Relaxed structures from a DFT study of these cases:
- a Si dangling bond (backed by three N) with added Cl near the interface of SiO2 on Si3N4
- a Si dangling bond (backed by three N) near the interface of SiO2 on Si3N4

They can include metastable forms and reference structures, such as a clean host or a free molecule. Learned potentials proposed many of the starting structures, and made any amorphous part.

A periodic cell (ClH10N81O75Si97), relaxed in r2SCAN:
264
Lattice="11.3 0 0 0 11.3 0 0.0291 0.0511 25.4063" pbc="T T T"
O 6.308 10.144 0.13
Si 6.876 8.624 0.236
N 1.801 6.47 0.332
Si 3.217 9.731 0.299
O 10.51 10.587 0.308
O 9.001 5.901 0.363
N 10.723 7.863 0.417
Si 9.636 2.252 0.672
O 4.995 5.928 0.785
N 4.191 8.367 0.807
O 11.089 2.946 0.924
N 1.677 9.267 0.864
Si 1.158 2.013 1.045
Si 6.127 4.805 1.075
N 3.78 11.148 1.078
N 8.306 3.098 1.273
Si 3.482 3.828 1.312
Si 5.513 10.914 1.272
Si 10.015 6.615 1.403
N 6.269 1.044 1.603
O 2.563 2.535 1.657
N 5.092 3.516 1.715
N 9.267 0.867 1.814
N 6.635 7.966 1.824
Si 10.625 11.124 1.872
N 11.212 5.505 1.988
Si 1.534 6.13 1.953
Si 7.779 1.597 2.061
N 0.681 0.88 2.206
N 2.722 4.96 2.328
N 7.114 5.284 2.423
Si 5.037 8.417 2.368
Si 1.309 9.188 2.563
Si 5.523 2.16 2.715
Si 8.043 3.894 2.786
N 10.986 9.767 2.842
N 5.213 10.057 2.792
Si 7.402 6.926 2.948
N 9.159 7.103 2.898
H 10.273 9.051 2.943
Si 3.762 11.02 2.875
N 1.484 7.539 3.066
N 7.082 2.549 3.399
Si 10.989 4.609 3.439
H 3.631 6.888 3.467
N 2.39 10.179 3.498
N 4.311 1.266 3.624
N 0.888 3.42 3.732
N 9.498 3.842 3.717
N 4.414 7.485 3.686
Si 0.715 1.689 3.823
Si 2.393 4.238 3.843
H 9.722 1.828 4.078
N 10.474 1.267 4.445
Si 9.667 6.708 4.537
N 11.172 5.987 4.631
N 6.838 7.368 4.582
N 2.429 5.665 4.727
Si 1.351 6.913 4.716
N 1.965 1.132 4.9
N 3.443 3.517 4.987
Si 3.532 1.854 5.103
N 8.454 5.538 5.127
Si 1.904 10.703 5.087
H 7.412 2.452 5.192
Si 5.253 7.2 5.158
Si 9.044 3.996 5.439
N 0.34 10.381 5.66
Si 10.297 0.286 5.774
N 8.071 2.69 5.944
Si 7.796 6.831 5.928
N 9.277 7.765 5.851
Si 3.319 4.98 5.957
N 4.88 5.655 6.022
N 1.854 7.691 6.209
N 3.089 10.13 6.222
H 10.909 4.927 6.328
N 8.931 10.664 6.273
H 5.569 10.665 6.402
N 10.221 4.238 6.614
N 5.071 8.264 6.558
N 4.19 1.523 6.68
Si 3.359 8.511 6.792
Si 9.301 9.066 6.9
Si 4.298 11.117 6.958
N 10.762 0.822 7.306
N 2.289 5.159 7.368
Si 5.805 5.262 7.438
N 7.013 6.548 7.405
Si 0.377 10.607 7.367
Si 7.489 2.471 7.539
N 6.086 3.534 7.65
Si 1.828 6.781 7.739
N 7.701 9.152 7.748
Si 7.997 10.884 7.75
N 6.812 0.856 7.913
Si 6.332 8.131 7.863
N 10.773 9.265 7.954
N 1.655 0.164 8.143
Si 4.701 2.537 8.086
N 0.648 3.106 8.23
Si 10.311 3.728 8.203
N 3.165 7.68 8.322
Si 0.563 1.452 8.405
N 8.956 2.68 8.478
Si 1.987 4.041 8.622
N 4.237 10.83 8.689
N 3.303 3.085 8.885
N 4.916 5.542 8.857
N 0.586 6.935 8.951
Si 5.682 0.36 9.232
N 8.893 11.153 9.194
Si 0.252 8.591 9.307
Si 4.298 7.015 9.444
Si 2.619 10.945 9.438
N 5.605 8.159 9.473
Si 9.422 1.454 9.591
N 10.31 4.725 9.582
H 5.289 4.986 9.62
N 5.124 1.848 9.713
N 1.71 9.53 9.881
N 11.108 1.254 9.967
H 9.397 4.881 9.981
N 1.735 4.809 10.158
Si 0.265 5.697 10.192
N 6.479 10.644 10.304
Si 3.594 2.288 10.42
Cl 8.438 6.856 10.646
N 2.435 0.983 10.666
Si 8.064 11.172 10.681
N 10.911 8.688 10.899
Si 5.838 9.156 10.858
N 8.449 1.574 10.983
N 3.861 6.504 11.04
Si 0.664 0.862 11.376
Si 2.942 5.016 11.351
Si 1.184 9.213 11.478
N 3.69 3.473 11.715
N 11.166 6.233 11.831
Si 10.011 7.534 11.765
N 4.423 9.215 11.912
O 6.96 8.776 12.001
N 8.695 10.754 12.248
Si 3.756 7.657 12.32
N 0.954 10.679 12.286
N 2.025 8.003 12.411
Si 9.084 1.173 12.498
N 10.786 1.596 12.6
O 2.23 5.4 12.777
O 5.607 4.769 12.923
Si 1.151 6.598 12.94
Si 7.404 9.978 13.024
N 6.066 11.108 13.052
Si 4.539 3.56 13.262
N 9.603 8.164 13.293
Si 4.592 10.278 13.328
H 10.094 9.048 13.409
O 5.433 2.287 13.637
O 3.247 11.163 13.559
O 8.054 1.64 13.692
N 4.654 7.077 13.752
Si 1.688 10.755 13.821
Si 6.007 5.985 13.912
O 7.456 6.771 13.918
Si 6.514 1.172 13.989
Si 0.115 1.896 14.138
O 1.223 3.064 14.166
O 0.833 6.865 14.52
Si 8.415 7.965 14.521
O 0.88 0.557 14.649
O 3.607 3.771 14.621
O 1.518 9.42 14.682
N 7.578 9.47 14.665
N 4.848 9.568 14.907
O 10.275 2.236 15.211
Si 4.515 7.938 15.248
O 6.18 5.174 15.32
Si 2.256 3.291 15.41
O 6.398 0.547 15.499
Si 1.525 8.013 15.46
Si 6.288 10.205 15.65
O 3.049 7.63 15.836
O 9.144 7.784 15.951
O 2.44 1.869 16.229
O 5.635 7.42 16.33
O 1.517 4.351 16.447
Si 6.333 5.986 16.707
Si 10.247 2.012 16.806
O 10.505 5.79 16.814
O 0.811 8.233 16.885
O 8.754 1.554 17.148
Si 9.314 6.801 17.222
O 0.091 0.977 17.263
O 7.832 6.118 17.313
O 6.163 9.961 17.258
Si 1.698 0.901 17.359
Si 0.211 4.67 17.403
O 1.972 10.577 17.469
O 10.577 3.373 17.581
O 5.481 5.151 17.756
Si 1.218 9.258 18.092
O 4.694 2.8 18.354
Si 7.981 1.794 18.538
O 7.288 3.261 18.581
O 9.679 7.514 18.646
Si 5.838 10.777 18.628
O 6.839 0.711 18.712
O 2.268 1.583 18.72
Si 5.81 3.917 18.731
O 11.094 9.718 18.724
O 4.381 0.168 18.755
O 0.608 5.13 18.888
Si 3.835 1.655 19.117
O 2.095 8.407 19.188
Si 9.985 8.852 19.534
O 9.065 1.496 19.693
O 8.564 9.579 19.765
O 6.035 9.847 19.946
O 5.739 4.612 20.182
O 3.84 6.563 20.196
Si 0.745 4.983 20.492
Si 2.512 7.475 20.471
O 3.937 2.125 20.659
O 1.844 3.815 20.708
O 1.322 6.448 20.934
Si 7.38 9.845 20.857
O 10.617 8.746 21.039
Si 4.839 5.614 21.078
Si 8.98 0.994 21.23
O 10.658 4.553 21.277
Si 3.137 3.249 21.499
O 7.678 11.33 21.491
O 10.252 0.067 21.595
O 2.896 8.46 21.711
O 8.961 2.414 22.016
O 3.986 4.552 21.967
O 5.797 6.539 21.969
O 7.285 8.712 22.012
Si 10.847 9.96 22.123
Si 10.045 3.554 22.445
O 1.126 10.265 22.357
O 2.662 2.454 22.799
Si 6.817 7.402 22.871
O 11.285 2.674 22.975
Si 2.196 9.206 22.953
O 8.098 6.484 23.271
O 10.133 9.46 23.481
Si 1.405 2.928 23.665
O 9.338 4.325 23.689
O 1.448 4.612 23.734
O 1.278 8.143 23.776
O 3.678 6.546 23.99
O 3.227 9.826 24.053
Si 8.334 5.36 24.43
N 6.114 7.784 24.387
Si 2.54 5.501 24.562
H 9.543 1.814 24.709
O 1.5 1.867 24.89
O 6.918 4.768 25.008
Si 4.702 7.168 25.124
Si 9.965 9.267 25.073
O 3.358 4.236 25.169
O 8.447 8.883 25.341
Si 1.078 7.988 25.369

A periodic cell (ClH10N81O75Si97), relaxed in r2SCAN:
264
Lattice="11.3 0 0 0 11.3 0 0.0291 0.0511 25.4063" pbc="T T T"
O 6.308 10.144 0.127
Si 6.876 8.623 0.233
N 1.8 6.468 0.328
Si 3.216 9.73 0.294
O 10.51 10.586 0.305
O 8.999 5.899 0.36
N 10.722 7.861 0.413
Si 9.634 2.251 0.67
O 4.995 5.928 0.783
N 4.19 8.366 0.803
O 11.087 2.944 0.923
N 1.676 9.265 0.86
Si 1.156 2.011 1.042
Si 6.125 4.803 1.071
N 3.778 11.147 1.074
N 8.305 3.096 1.272
Si 3.481 3.827 1.309
Si 5.512 10.913 1.269
Si 10.014 6.613 1.398
N 6.268 1.042 1.602
O 2.561 2.534 1.654
N 5.091 3.514 1.713
N 9.265 0.865 1.812
N 6.634 7.966 1.82
Si 1.532 6.128 1.948
Si 10.623 11.122 1.868
N 11.21 5.502 1.985
Si 7.778 1.595 2.059
N 0.68 0.878 2.204
N 2.721 4.959 2.324
N 7.113 5.282 2.42
Si 5.035 8.415 2.363
Si 1.306 9.186 2.558
Si 5.521 2.159 2.712
Si 8.041 3.892 2.784
N 10.984 9.765 2.84
N 5.21 10.056 2.789
Si 7.4 6.924 2.942
N 9.156 7.1 2.893
H 10.271 9.049 2.937
Si 3.76 11.018 2.87
N 1.48 7.537 3.062
N 7.08 2.547 3.399
Si 10.987 4.607 3.435
H 3.628 6.886 3.459
N 2.388 10.177 3.493
N 4.309 1.265 3.62
N 0.887 3.419 3.728
N 9.497 3.838 3.716
N 4.411 7.482 3.679
Si 0.715 1.688 3.818
Si 2.391 4.238 3.84
H 9.722 1.83 4.072
N 10.473 1.27 4.443
Si 9.664 6.704 4.531
N 11.169 5.982 4.629
N 6.834 7.364 4.576
N 2.426 5.664 4.723
Si 1.346 6.911 4.712
N 1.963 1.131 4.896
N 3.439 3.516 4.986
Si 3.529 1.854 5.097
N 8.452 5.533 5.123
Si 1.901 10.702 5.08
H 7.415 2.445 5.191
Si 5.248 7.196 5.15
Si 9.044 3.993 5.438
N 0.337 10.384 5.655
Si 10.296 0.287 5.769
N 9.273 7.761 5.844
N 8.074 2.683 5.944
Si 7.792 6.827 5.92
Si 3.312 4.979 5.955
N 4.874 5.652 6.018
N 1.846 7.691 6.203
N 3.085 10.128 6.216
H 10.898 4.93 6.338
N 8.93 10.662 6.259
H 5.567 10.663 6.394
N 5.064 8.261 6.548
N 10.213 4.238 6.621
N 4.189 1.521 6.674
Si 3.353 8.507 6.785
Si 9.3 9.061 6.893
Si 4.295 11.114 6.947
N 10.753 0.819 7.307
N 2.28 5.16 7.365
Si 5.8 5.262 7.433
N 7.007 6.546 7.396
Si 0.373 10.603 7.362
Si 7.486 2.471 7.536
N 6.085 3.532 7.645
Si 1.817 6.782 7.736
N 7.691 9.153 7.73
Si 7.986 10.878 7.721
N 6.811 0.852 7.91
Si 6.325 8.126 7.851
N 10.765 9.265 7.945
N 1.653 0.164 8.132
Si 4.697 2.538 8.077
N 0.646 3.103 8.232
Si 10.31 3.727 8.211
N 3.158 7.678 8.315
Si 0.565 1.451 8.395
N 8.95 2.676 8.485
Si 1.983 4.046 8.623
N 4.235 10.827 8.68
N 3.303 3.088 8.877
N 4.911 5.54 8.851
N 0.578 6.936 8.946
Si 5.671 0.358 9.221
N 8.891 11.143 9.176
Si 0.241 8.591 9.305
Si 4.288 7.011 9.438
Si 2.616 10.939 9.428
N 5.596 8.158 9.458
Si 9.43 1.443 9.575
N 10.313 4.71 9.595
H 5.292 4.993 9.616
N 5.124 1.846 9.706
H 9.391 4.951 9.931
N 1.708 9.533 9.876
N 11.106 1.245 9.964
N 1.729 4.81 10.158
Si 0.257 5.705 10.199
N 6.469 10.637 10.301
Si 3.596 2.298 10.412
Cl 8.497 6.927 10.488
N 2.437 0.991 10.65
Si 8.044 11.163 10.631
Si 5.835 9.136 10.847
N 10.902 8.708 10.889
N 8.444 1.531 10.986
N 3.857 6.503 11.035
Si 0.696 0.865 11.358
Si 2.933 5.021 11.355
Si 1.169 9.215 11.476
N 3.689 3.475 11.711
N 11.165 6.251 11.822
Si 9.992 7.561 11.805
N 4.434 9.204 11.905
O 6.973 8.753 11.971
N 8.744 10.713 12.245
Si 3.748 7.651 12.321
H 9.519 10.03 12.295
N 0.96 10.694 12.275
N 2.024 8.014 12.403
Si 9.121 1.235 12.496
N 10.803 1.612 12.593
O 2.221 5.412 12.776
O 5.612 4.764 12.932
Si 1.136 6.615 12.937
N 6.118 11.075 13.025
Si 7.397 9.883 13.069
N 9.544 8.209 13.231
Si 4.553 3.549 13.253
Si 4.609 10.27 13.312
O 3.273 11.176 13.517
O 5.453 2.26 13.586
O 8.07 1.605 13.679
N 4.637 7.072 13.751
Si 1.713 10.759 13.804
Si 5.998 5.982 13.935
Si 6.521 1.145 13.975
O 7.422 6.772 13.991
Si 0.135 1.9 14.143
O 1.223 3.081 14.176
O 0.837 6.879 14.519
Si 8.498 7.954 14.481
O 0.91 0.566 14.629
O 3.624 3.738 14.614
O 1.583 9.436 14.681
N 7.576 9.445 14.697
N 4.846 9.569 14.893
O 10.275 2.215 15.201
Si 4.506 7.936 15.246
O 6.12 5.155 15.343
Si 2.271 3.289 15.415
O 6.393 0.534 15.482
Si 1.526 8.027 15.454
Si 6.287 10.186 15.657
O 3.045 7.63 15.848
O 9.201 7.787 15.934
O 2.446 1.864 16.229
O 5.625 7.428 16.333
O 1.545 4.353 16.454
Si 6.333 5.998 16.706
Si 10.255 2.004 16.802
O 10.523 5.782 16.815
O 0.808 8.255 16.876
O 8.757 1.565 17.146
Si 9.332 6.806 17.198
O 0.097 0.965 17.252
O 7.847 6.126 17.277
O 6.143 9.965 17.263
Si 1.704 0.901 17.365
Si 0.23 4.668 17.402
O 1.984 10.582 17.486
O 10.604 3.364 17.568
O 5.506 5.186 17.795
Si 1.219 9.261 18.093
O 4.697 2.82 18.354
Si 7.985 1.799 18.538
O 7.294 3.265 18.589
O 9.685 7.512 18.636
Si 5.833 10.787 18.631
O 6.844 0.714 18.704
O 2.269 1.601 18.719
Si 5.819 3.931 18.742
O 11.098 9.721 18.731
O 4.382 0.186 18.76
O 0.619 5.122 18.891
Si 3.837 1.674 19.116
O 2.093 8.401 19.186
Si 9.984 8.847 19.526
O 9.071 1.494 19.689
O 8.561 9.573 19.759
O 6.031 9.856 19.949
O 5.74 4.598 20.207
O 3.839 6.555 20.197
Si 0.745 4.982 20.494
Si 2.512 7.471 20.468
O 3.941 2.137 20.66
O 1.841 3.813 20.72
O 1.321 6.447 20.937
Si 7.381 9.845 20.853
O 10.609 8.74 21.036
Si 4.837 5.612 21.085
Si 8.983 0.992 21.226
O 10.656 4.553 21.276
Si 3.137 3.252 21.506
O 7.681 11.329 21.487
O 10.254 0.065 21.592
O 2.899 8.457 21.708
O 8.961 2.412 22.012
O 3.98 4.558 21.981
O 5.794 6.543 21.971
O 7.286 8.713 22.01
Si 10.846 9.955 22.117
Si 10.044 3.552 22.442
O 1.125 10.259 22.35
O 2.664 2.45 22.803
Si 6.818 7.404 22.868
Si 2.195 9.202 22.947
O 11.283 2.671 22.972
O 8.097 6.483 23.268
O 10.133 9.458 23.478
Si 1.403 2.924 23.662
O 9.336 4.322 23.686
O 1.445 4.607 23.735
O 1.279 8.14 23.772
O 3.677 6.546 23.989
O 3.225 9.825 24.049
Si 8.333 5.358 24.426
N 6.115 7.784 24.385
Si 2.54 5.498 24.558
H 9.541 1.812 24.707
O 1.495 1.862 24.888
O 6.917 4.765 25.005
Si 4.703 7.167 25.12
Si 9.965 9.265 25.069
O 3.36 4.234 25.166
O 8.447 8.883 25.34
Si 1.077 7.985 25.364

A periodic cell (ClH10N81O75Si97), relaxed in HSE06:
264
Lattice="11.3 0 0 0 11.3 0 0.0291 0.0511 25.4063" pbc="T T T"
O 6.31 10.143 0.139
Si 6.873 8.623 0.244
N 1.8 6.474 0.35
Si 3.222 9.727 0.308
O 10.502 10.586 0.323
O 9.015 5.899 0.36
N 10.724 7.868 0.435
Si 9.64 2.253 0.694
O 5.003 5.921 0.791
N 4.2 8.368 0.814
O 11.088 2.951 0.949
N 1.683 9.267 0.877
Si 1.159 2.028 1.061
Si 6.135 4.798 1.08
N 3.785 11.143 1.087
N 8.305 3.095 1.287
Si 3.487 3.835 1.326
Si 5.515 10.909 1.282
Si 10.016 6.615 1.41
N 6.274 1.037 1.617
O 2.563 2.545 1.676
N 5.096 3.514 1.722
N 9.272 0.874 1.828
N 6.634 7.963 1.83
Si 10.628 11.129 1.881
N 11.212 5.51 2.003
Si 1.532 6.136 1.97
Si 7.781 1.597 2.072
N 0.685 0.884 2.213
N 2.722 4.964 2.338
N 7.119 5.282 2.426
Si 5.04 8.417 2.376
Si 1.311 9.194 2.573
Si 5.525 2.157 2.719
Si 8.042 3.893 2.797
N 10.99 9.772 2.85
N 5.212 10.057 2.799
N 9.156 7.103 2.899
H 10.279 9.056 2.943
Si 3.763 11.021 2.881
Si 7.402 6.921 2.952
N 1.482 7.544 3.079
N 7.082 2.547 3.406
Si 10.987 4.615 3.452
H 3.626 6.894 3.472
N 2.392 10.183 3.506
N 4.314 1.266 3.628
N 0.882 3.42 3.738
N 9.496 3.846 3.729
N 4.413 7.486 3.689
Si 0.716 1.689 3.827
Si 2.386 4.235 3.846
H 9.732 1.85 4.095
N 10.476 1.27 4.449
Si 9.661 6.708 4.535
N 11.168 5.991 4.64
N 6.832 7.368 4.579
N 2.422 5.662 4.728
Si 1.349 6.913 4.722
N 1.967 1.134 4.9
N 3.435 3.518 4.991
Si 3.532 1.855 5.103
N 8.448 5.545 5.122
Si 1.903 10.708 5.093
H 7.418 2.458 5.189
Si 5.25 7.197 5.158
Si 9.04 4.006 5.447
N 0.338 10.391 5.665
Si 10.297 0.289 5.777
N 9.269 7.769 5.845
N 8.067 2.7 5.946
Si 7.79 6.84 5.923
Si 3.317 4.982 5.955
N 4.877 5.654 6.017
N 1.861 7.687 6.211
N 3.083 10.131 6.229
H 10.883 4.958 6.339
N 8.932 10.668 6.271
H 5.562 10.657 6.42
N 10.206 4.262 6.626
N 5.066 8.263 6.553
N 4.19 1.523 6.678
Si 3.358 8.513 6.792
Si 9.297 9.071 6.895
Si 4.29 11.12 6.964
N 10.75 0.821 7.315
N 2.293 5.161 7.367
Si 5.801 5.265 7.431
N 7.005 6.552 7.396
Si 0.367 10.608 7.371
Si 7.486 2.477 7.539
N 6.083 3.537 7.649
Si 1.836 6.78 7.74
N 7.694 9.155 7.729
Si 7.989 10.886 7.742
N 6.806 0.86 7.908
Si 6.327 8.132 7.851
N 10.766 9.262 7.949
N 1.649 0.168 8.134
Si 4.702 2.535 8.081
N 0.645 3.109 8.225
Si 10.309 3.731 8.207
N 3.167 7.684 8.322
Si 0.561 1.456 8.403
N 8.955 2.683 8.474
Si 1.986 4.044 8.616
N 4.227 10.836 8.693
N 3.301 3.085 8.877
N 4.917 5.544 8.851
N 0.591 6.935 8.945
Si 5.675 0.363 9.225
N 8.886 11.146 9.183
Si 0.252 8.589 9.299
Si 4.303 7.017 9.436
Si 2.609 10.952 9.431
N 5.609 8.16 9.462
Si 9.425 1.444 9.569
N 10.317 4.728 9.584
H 5.292 4.989 9.61
N 5.114 1.848 9.704
N 1.702 9.535 9.868
N 11.105 1.249 9.958
H 9.408 4.885 9.991
N 1.741 4.814 10.149
Si 0.273 5.701 10.186
N 6.475 10.647 10.294
Si 3.585 2.29 10.408
N 2.422 0.988 10.655
Cl 8.451 6.836 10.65
Si 8.059 11.174 10.67
Si 5.847 9.155 10.846
N 10.917 8.68 10.892
N 8.454 1.57 10.962
N 3.87 6.5 11.03
Si 2.949 5.018 11.34
Si 0.663 0.856 11.363
Si 1.187 9.209 11.465
N 3.686 3.471 11.705
N 11.18 6.234 11.826
Si 10.018 7.526 11.76
N 4.441 9.199 11.904
O 6.98 8.779 11.976
N 8.699 10.759 12.233
Si 3.765 7.649 12.311
N 0.959 10.676 12.269
N 2.037 8.007 12.396
Si 9.086 1.174 12.478
N 10.792 1.588 12.585
O 2.242 5.408 12.764
O 5.594 4.759 12.929
Si 1.165 6.605 12.928
Si 7.415 9.974 13.009
N 6.075 11.097 13.037
Si 4.528 3.548 13.255
N 9.598 8.16 13.282
Si 4.607 10.261 13.314
H 10.086 9.042 13.399
O 3.26 11.14 13.531
O 5.422 2.273 13.618
O 8.046 1.65 13.657
N 4.657 7.073 13.745
Si 1.702 10.75 13.797
Si 6.004 5.977 13.91
O 7.45 6.765 13.908
Si 6.515 1.169 13.963
Si 0.112 1.881 14.128
O 1.178 3.082 14.194
O 0.847 6.877 14.506
Si 8.411 7.957 14.508
O 0.917 0.565 14.621
O 3.588 3.745 14.607
N 7.583 9.465 14.649
O 1.518 9.424 14.667
N 4.861 9.561 14.893
O 10.247 2.155 15.191
Si 4.524 7.935 15.237
O 6.182 5.171 15.316
Si 2.239 3.294 15.414
Si 1.535 8.023 15.449
O 6.411 0.546 15.472
Si 6.297 10.208 15.63
O 3.056 7.64 15.821
O 9.133 7.772 15.938
O 2.423 1.88 16.239
O 5.636 7.411 16.323
O 1.526 4.368 16.45
Si 6.334 5.981 16.702
Si 10.242 1.992 16.791
O 10.511 5.808 16.825
O 0.829 8.246 16.875
O 8.757 1.545 17.167
Si 9.307 6.805 17.219
O 6.164 9.976 17.24
O 0.093 0.978 17.271
O 7.831 6.117 17.308
Si 1.698 0.904 17.37
Si 0.209 4.671 17.391
O 10.569 3.377 17.511
O 1.97 10.582 17.482
O 5.489 5.138 17.747
Si 1.224 9.257 18.093
O 4.698 2.802 18.38
Si 7.984 1.791 18.552
O 7.29 3.255 18.593
O 9.66 7.524 18.642
Si 5.845 10.777 18.618
O 6.846 0.706 18.715
O 2.278 1.579 18.725
Si 5.817 3.918 18.736
O 11.099 9.7 18.73
O 4.391 0.171 18.758
O 0.59 5.084 18.889
Si 3.84 1.651 19.13
O 2.102 8.406 19.186
Si 9.981 8.85 19.539
O 9.059 1.498 19.712
O 8.565 9.579 19.775
O 6.041 9.842 19.931
O 5.751 4.632 20.176
O 3.842 6.57 20.208
Si 0.741 4.969 20.49
Si 2.508 7.473 20.47
O 3.928 2.113 20.673
O 1.845 3.812 20.72
O 1.316 6.44 20.906
Si 7.375 9.843 20.857
O 10.607 8.746 21.045
Si 4.844 5.618 21.078
Si 8.975 0.988 21.244
O 10.658 4.545 21.28
Si 3.138 3.246 21.507
O 7.671 11.325 21.496
O 10.241 0.058 21.612
O 2.873 8.453 21.718
O 8.97 2.405 22.033
O 3.997 4.545 21.955
O 5.795 6.537 21.979
O 7.27 8.71 22.01
Si 10.839 9.952 22.136
O 1.116 10.257 22.369
Si 10.046 3.553 22.452
O 2.664 2.466 22.814
Si 6.813 7.403 22.875
O 11.29 2.689 22.993
Si 2.186 9.201 22.965
O 8.092 6.486 23.278
O 10.132 9.455 23.497
Si 1.41 2.945 23.679
O 9.33 4.331 23.682
O 1.456 4.623 23.75
O 1.276 8.143 23.795
O 3.679 6.546 24.012
O 3.219 9.822 24.062
Si 8.336 5.363 24.433
N 6.116 7.784 24.394
Si 2.543 5.506 24.585
H 9.554 1.823 24.727
O 1.501 1.893 24.907
O 6.928 4.765 25.018
Si 4.71 7.165 25.137
Si 9.962 9.266 25.088
O 3.355 4.238 25.186
Si 1.078 7.99 25.386
O 8.445 8.882 25.356
